Relaxed crystal structures

Co5Ga3 (Cmmm), relaxed in r2SCAN:
{"group": "Cmmm", "cell": {"a": 5.695, "b": 8.074, "c": 4.028}, "sites": [["Co", "2a", 0, 0, 0], ["Co", "4e", 0.25, 0.25, 0], ["Co", "4h", 0.2449, 0, 0.5], ["Ga", "2b", 0.5, 0, 0], ["Ga", "4j", 0, 0.2472, 0.5]]}

LaCo8Si5 (Cm), no spin, relaxed in r2SCAN:
{"group": "Im", "cell": {"a": 7.803, "b": 11.393, "c": 7.634, "beta": 92.72}, "sites": [["La", "4b", 0, 0.2492, 0], ["Si", "2a", 0.0637, 0, 0.1916], ["Co", "2a", 0.937, 0, 0.8012], ["Co", "2a", 0.7897, 0, 0.0615], ["Co", "2a", 0.2172, 0, 0.9427], ["Co", "2a", 0.4379, 0, 0.7114], ["Co", "2a", 0.5585, 0, 0.2853], ["Co", "2a", 0.7071, 0, 0.5683], ["Co", "2a", 0.2981, 0, 0.4335], ["Co", "2a", -0.0006, 0, 0.491], ["Si", "2a", 0.5022, 0, -0.0009], ["Co", "4b", 0.1232, 0.3147, 0.6163], ["Co", "4b", 0.8812, 0.3163, 0.3761], ["Co", "4b", 0.3786, 0.325, 0.1259], ["Co", "4b", 0.6261, 0.3256, 0.8635], ["Si", "4b", 0.1744, 0.117, 0.6713], ["Si", "4b", 0.8134, 0.1201, 0.33], ["Si", "4b", 0.3347, 0.1276, 0.1752], ["Si", "4b", 0.6773, 0.1231, 0.8196]]}
